Relaxed surfaces of SF7B (Pnma)

Miller indices refer to the conventional cell with roughly a = 9.3 Å, b = 5.6 Å, c = 8.9 Å. A slab's termination, or an adsorbate's site, needn't be the most stable one. Unless it was free, the lattice is the bulk crystal's, which may come from another functional.

A (101) slab (8 B, 56 F and 8 S atoms), relaxed in r2SCAN:
72
Lattice="5.6805 0 0 0 12.9946 0 0 0 27.2115" pbc="T T F"
F 1.42 9.52 6.814
F 0.277 11.051 8.049
F 2.563 11.051 8.049
F 3.118 8.295 8.349
F 5.403 8.295 8.349
S 1.42 10.045 8.265
F 1.42 2.715 8.547
F 0.277 5.177 8.698
F 2.563 5.177 8.698
B 4.26 8.423 9.174
F 0.28 0.846 9.265
F 2.56 0.846 9.265
B 1.42 1.652 9.464
S 1.42 4.92 9.693
F 4.26 9.671 9.771
F 4.26 3.406 9.999
F 4.26 7.418 10.145
F 1.42 6.326 10.299
F 4.26 12.215 10.369
F 1.42 11.088 10.5
F 1.42 2.151 10.756
S 4.26 0.612 11.004
F 1.42 8.856 10.976
B 4.26 3.912 11.284
F 3.117 4.717 11.486
F 5.404 4.717 11.486
B 1.42 10.122 11.533
F 3.119 0.337 11.997
F 5.402 0.337 11.997
F 4.26 2.862 12.22
F 0.277 10.296 12.333
F 2.564 10.296 12.333
S 4.26 8.491 12.51
F 3.117 7.49 12.725
F 5.403 7.49 12.725
F 1.42 2.691 13.288
F 4.26 9.063 13.923
F 0.277 4.263 14.486
F 2.563 4.263 14.486
S 1.42 3.262 14.701
F 3.117 1.457 14.878
F 5.404 1.457 14.878
F 1.42 8.892 14.991
F 0.279 11.417 15.214
F 2.561 11.417 15.214
B 4.26 1.631 15.679
F 0.277 7.037 15.726
F 2.563 7.037 15.726
B 1.42 7.842 15.928
F 4.26 2.898 16.236
S 1.42 11.141 16.208
F 4.26 9.602 16.455
F 4.26 0.665 16.711
F 1.42 12.533 16.842
F 4.26 5.427 16.913
F 1.42 4.336 17.066
F 1.42 8.347 17.213
F 1.42 2.083 17.441
S 4.26 6.833 17.519
B 4.26 10.101 17.748
F 3.12 10.908 17.946
F 5.401 10.908 17.946
B 1.42 3.33 18.038
F 3.117 6.576 18.514
F 5.404 6.576 18.514
F 4.26 9.038 18.664
S 4.26 1.709 18.947
F 0.278 3.459 18.862
F 2.563 3.459 18.862
F 3.117 0.702 19.162
F 5.403 0.702 19.162
F 4.26 2.233 20.397

A (001) slab (8 B, 56 F and 8 S atoms), relaxed in r2SCAN:
72
Lattice="5.6805 0 0 0 9.4054 0 0 0 31.9585" pbc="T T F"
F 4.26 2.207 6.735
F 0.281 4.077 7.154
F 2.559 4.077 7.154
B 1.42 4.53 7.858
F 1.42 5.927 7.925
S 4.26 2.756 8.172
F 3.121 1.842 8.674
F 5.399 1.842 8.674
F 1.42 3.994 9.134
F 4.26 5.424 9.426
F 0.278 7.591 9.778
F 2.562 7.591 9.778
S 1.42 6.707 10.305
F 4.26 3.466 10.603
B 4.26 4.872 10.692
F 1.42 2.577 11.295
F 3.118 5.295 11.405
F 5.403 5.295 11.405
F 3.116 0.597 11.576
F 5.404 0.597 11.576
F 1.42 7.271 11.726
B 4.26 0.163 12.278
F 4.26 8.163 12.351
S 1.42 2.014 12.714
F 0.277 2.891 13.243
F 2.564 2.891 13.243
F 4.26 0.699 13.553
F 1.42 8.7 13.927
F 3.117 6.503 14.236
F 5.404 6.503 14.236
S 4.26 7.377 14.769
F 1.42 1.232 15.138
B 1.42 9.232 15.204
F 4.26 2.106 15.772
F 0.276 8.795 15.904
F 2.564 8.795 15.904
F 0.276 4.092 16.055
F 2.564 4.092 16.055
F 4.26 6.809 16.186
B 1.42 4.529 16.754
F 1.42 5.935 16.821
S 4.26 2.675 17.19
F 3.117 1.8 17.722
F 5.404 1.8 17.722
F 1.42 3.998 18.032
F 4.26 5.402 18.405
F 0.277 7.593 18.715
F 2.564 7.593 18.715
S 1.42 6.716 19.245
F 4.26 3.46 19.608
B 4.26 4.865 19.68
F 1.42 2.568 20.232
F 3.116 5.299 20.382
F 5.404 5.299 20.382
F 3.118 0.592 20.553
F 5.403 0.592 20.553
F 1.42 7.28 20.663
B 4.26 0.169 21.267
F 4.26 8.169 21.355
S 1.42 2.004 21.653
F 0.278 2.889 22.18
F 2.562 2.889 22.18
F 4.26 0.721 22.533
F 1.42 8.696 22.825
F 3.121 6.544 23.284
F 5.399 6.544 23.284
S 4.26 7.458 23.786
F 1.42 1.224 24.033
B 1.42 9.233 24.101
F 0.281 8.779 24.805
F 2.559 8.779 24.805
F 4.26 6.91 25.223

A (102) slab (12 B, 84 F and 12 S atoms), relaxed in r2SCAN with the first 59 atoms held:
108
Lattice="5.6805 0 0 0 20.8386 0 0 0 28.8334" pbc="T T F"
F 1.42 19.414 11.33
B 1.42 11.183 11.389
F 4.26 8.571 11.532
F 0.277 14.796 11.843
F 2.563 14.796 11.843
B 1.42 6.264 12.001
F 3.117 3.388 12.315
F 5.404 3.388 12.315
S 4.26 4.407 12.416
F 3.117 17.75 12.448
F 5.404 17.75 12.448
F 4.26 12.674 12.498
S 4.26 9.691 12.571
S 1.42 14.232 12.699
F 0.276 6.173 12.821
F 2.564 6.173 12.821
F 1.42 11.249 12.771
S 1.42 19.516 12.854
F 0.277 20.535 12.955
F 2.563 20.535 12.955
B 4.26 17.658 13.269
F 3.117 9.127 13.426
F 5.404 9.127 13.426
F 1.42 15.352 13.738
F 4.26 4.509 13.939
B 4.26 12.74 13.88
F 4.26 16.42 13.936
F 4.26 18.69 14.19
F 3.117 13.435 14.326
F 5.404 13.435 14.326
F 4.26 11.442 14.422
F 1.42 3.99 14.894
F 0.276 1.997 14.99
F 2.564 1.997 14.99
F 1.42 17.581 15.126
B 1.42 2.692 15.436
F 1.42 10.924 15.377
F 1.42 19.851 15.381
F 4.26 0.081 15.579
F 0.277 6.306 15.89
F 2.563 6.306 15.89
B 1.42 18.613 16.048
F 3.117 15.736 16.362
F 5.404 15.736 16.362
F 4.26 4.184 16.545
F 3.117 9.26 16.495
F 5.404 9.26 16.495
S 4.26 16.755 16.463
S 4.26 1.2 16.618
S 1.42 5.742 16.746
F 1.42 2.758 16.818
S 1.42 11.026 16.901
F 0.276 18.521 16.868
F 2.564 18.521 16.868
F 0.277 12.045 17.002
F 2.563 12.045 17.002
B 4.26 9.168 17.316
F 3.117 0.637 17.473
F 5.404 0.637 17.473
F 1.42 0.152 6.84
F 0.281 18.989 6.953
F 2.559 18.989 6.953
F 1.42 7.127 7.316
F 4.26 17.13 7.387
B 1.42 19.706 7.388
F 0.277 2.462 7.778
F 2.563 2.462 7.778
F 4.26 0.361 8.416
F 3.117 5.494 8.399
F 5.403 5.494 8.399
S 4.26 18.251 8.441
S 1.42 1.896 8.635
F 1.42 19.778 8.77
S 1.42 7.187 8.856
F 0.277 8.21 8.958
F 2.563 8.21 8.958
B 4.26 5.361 9.222
F 3.122 17.645 9.291
F 5.399 17.645 9.291
F 1.42 3.023 9.67
B 4.26 0.411 9.797
F 4.26 4.103 9.834
F 4.26 6.361 10.176
F 3.118 1.099 10.257
F 5.403 1.099 10.257
F 4.26 19.941 10.324
F 0.279 10.484 10.948
F 2.562 10.484 10.948
F 1.42 12.49 10.867
F 1.42 5.236 11.074
F 1.42 7.503 11.326
F 1.42 6.862 17.783
B 4.26 4.243 17.93
F 4.26 7.935 17.989
F 4.26 16.838 17.996
F 4.26 10.208 18.23
F 4.26 2.935 18.446
F 3.118 4.942 18.369
F 5.403 4.942 18.369
F 1.42 9.068 19.105
F 1.42 11.331 19.383
B 1.42 10.09 20.038
F 3.12 7.284 20.41
F 5.401 7.284 20.41
S 4.26 8.316 20.483
F 0.281 9.977 20.863
F 2.56 9.977 20.863
F 4.26 8.423 22.019

A (302) slab (20 B, 140 F and 20 S atoms), relaxed in r2SCAN with the first 114 atoms held:
180
Lattice="5.6805 0 0 0 32.8243 0 0 0 30.9284" pbc="T T F"
F 3.117 16.945 11.163
F 5.404 16.945 11.163
B 1.42 32.209 11.299
F 1.42 5.103 11.939
B 4.26 17.27 11.922
F 0.277 14.077 12.093
F 2.563 14.077 12.093
F 1.42 24.186 12.08
F 0.276 32.534 12.058
F 2.564 32.534 12.058
F 4.26 18.622 12.214
F 4.26 21.246 12.323
B 4.26 26.031 12.31
F 1.42 11.571 12.368
F 3.117 26.855 12.355
F 5.404 26.855 12.355
S 4.26 30.797 12.576
F 1.42 20.219 12.677
S 4.26 22.732 12.674
F 0.277 6.879 12.799
F 2.563 6.879 12.799
F 3.117 29.861 12.991
F 5.404 29.861 12.991
S 1.42 14.008 13.115
F 4.26 16.521 13.113
S 1.42 5.943 13.214
F 0.276 9.885 13.435
F 2.564 9.885 13.435
F 4.26 25.169 13.422
B 1.42 10.709 13.48
F 1.42 15.494 13.467
F 1.42 18.118 13.576
F 3.117 4.207 13.732
F 5.404 4.207 13.732
F 4.26 12.554 13.71
F 3.117 22.664 13.697
F 5.404 22.664 13.697
B 1.42 19.47 13.868
F 4.26 31.638 13.851
B 4.26 4.532 14.491
F 1.42 25.189 14.508
F 1.42 11.448 14.65
F 0.276 19.796 14.627
F 2.564 19.796 14.627
F 0.277 1.339 14.663
F 2.563 1.339 14.663
F 4.26 5.884 14.784
F 4.26 8.508 14.892
B 4.26 13.293 14.879
F 3.117 14.117 14.924
F 5.404 14.117 14.924
F 1.42 31.657 14.938
S 4.26 18.059 15.145
F 1.42 7.481 15.247
S 4.26 9.994 15.244
F 0.277 26.966 15.368
F 2.563 26.966 15.368
F 3.117 17.123 15.56
F 5.404 17.123 15.56
S 1.42 1.27 15.685
F 4.26 3.783 15.682
S 1.42 26.029 15.783
F 1.42 2.756 16.036
F 4.26 12.431 15.991
F 0.276 29.971 16.004
F 2.564 29.971 16.004
B 1.42 30.795 16.049
F 1.42 5.38 16.145
F 3.117 9.925 16.266
F 5.404 9.925 16.266
F 3.117 24.293 16.301
F 5.404 24.293 16.301
F 4.26 32.64 16.279
B 1.42 6.732 16.438
F 4.26 18.9 16.421
F 1.42 12.451 17.077
B 4.26 24.618 17.06
F 0.276 7.057 17.196
F 2.564 7.057 17.196
F 0.277 21.425 17.232
F 2.563 21.425 17.232
F 1.42 31.534 17.219
B 4.26 0.555 17.448
F 4.26 25.97 17.353
F 3.117 1.379 17.493
F 5.404 1.379 17.493
F 1.42 18.919 17.507
F 4.26 28.594 17.461
S 4.26 5.321 17.715
F 1.42 27.567 17.816
S 4.26 30.08 17.813
F 0.277 14.227 17.937
F 2.563 14.227 17.937
F 3.117 4.385 18.13
F 5.404 4.385 18.13
S 1.42 21.356 18.254
F 4.26 23.869 18.251
S 1.42 13.291 18.352
F 0.276 17.233 18.574
F 2.564 17.233 18.574
B 1.42 18.057 18.619
F 1.42 22.842 18.605
F 4.26 32.517 18.56
F 1.42 25.466 18.714
F 4.26 19.902 18.848
F 3.117 30.012 18.835
F 5.404 30.012 18.835
F 3.117 11.555 18.871
F 5.404 11.555 18.871
F 4.26 6.161 18.99
B 1.42 26.818 19.007
B 4.26 11.88 19.629
F 0.276 27.144 19.766
F 2.564 27.144 19.766
F 1.42 30.638 6.803
F 0.28 6.661 6.941
F 2.561 6.661 6.941
F 1.42 4.236 7.267
F 0.278 32.391 7.697
F 2.563 32.391 7.697
S 1.42 6.588 7.98
S 1.42 31.449 8.114
F 0.28 2.534 8.326
F 2.56 2.534 8.326
F 1.42 8.099 8.286
B 1.42 3.359 8.371
F 4.26 5.136 8.508
F 3.118 29.761 8.546
F 5.403 29.761 8.546
B 4.26 30.05 9.33
F 1.42 17.838 9.406
F 1.42 4.1 9.542
F 0.277 26.763 9.52
F 2.563 26.763 9.52
B 4.26 5.908 9.652
F 3.119 6.745 9.664
F 5.402 6.745 9.664
F 4.26 31.391 9.664
F 4.26 1.158 9.761
F 1.42 24.307 9.809
F 1.42 0.129 10.101
S 4.26 2.648 10.103
F 0.277 19.603 10.276
F 2.563 19.603 10.276
S 1.42 26.699 10.545
F 4.26 29.259 10.481
S 1.42 18.669 10.704
F 4.26 5.099 10.795
F 0.279 22.612 10.881
F 2.561 22.612 10.881
B 1.42 23.439 10.914
F 1.42 28.196 10.872
F 1.42 30.857 11
F 3.119 2.582 11.129
F 5.402 2.582 11.129
F 4.26 25.293 11.141
F 1.42 18.796 19.787
F 4.26 13.235 19.927
F 4.26 15.883 20.047
B 4.26 20.65 20.014
F 3.119 21.48 20.042
F 5.402 21.48 20.042
S 4.26 25.41 20.228
S 4.26 17.377 20.38
F 1.42 14.797 20.467
F 3.117 24.476 20.653
F 5.404 24.476 20.653
F 4.26 11.148 20.84
F 4.26 19.789 21.12
F 1.42 12.647 21.252
F 3.117 17.312 21.405
F 5.403 17.312 21.405
F 4.26 26.24 21.526
B 1.42 13.982 21.601
F 0.278 14.266 22.393
F 2.562 14.266 22.393
S 4.26 12.593 22.776
F 3.118 11.64 23.188
F 5.403 11.64 23.188
F 4.26 13.373 24.112
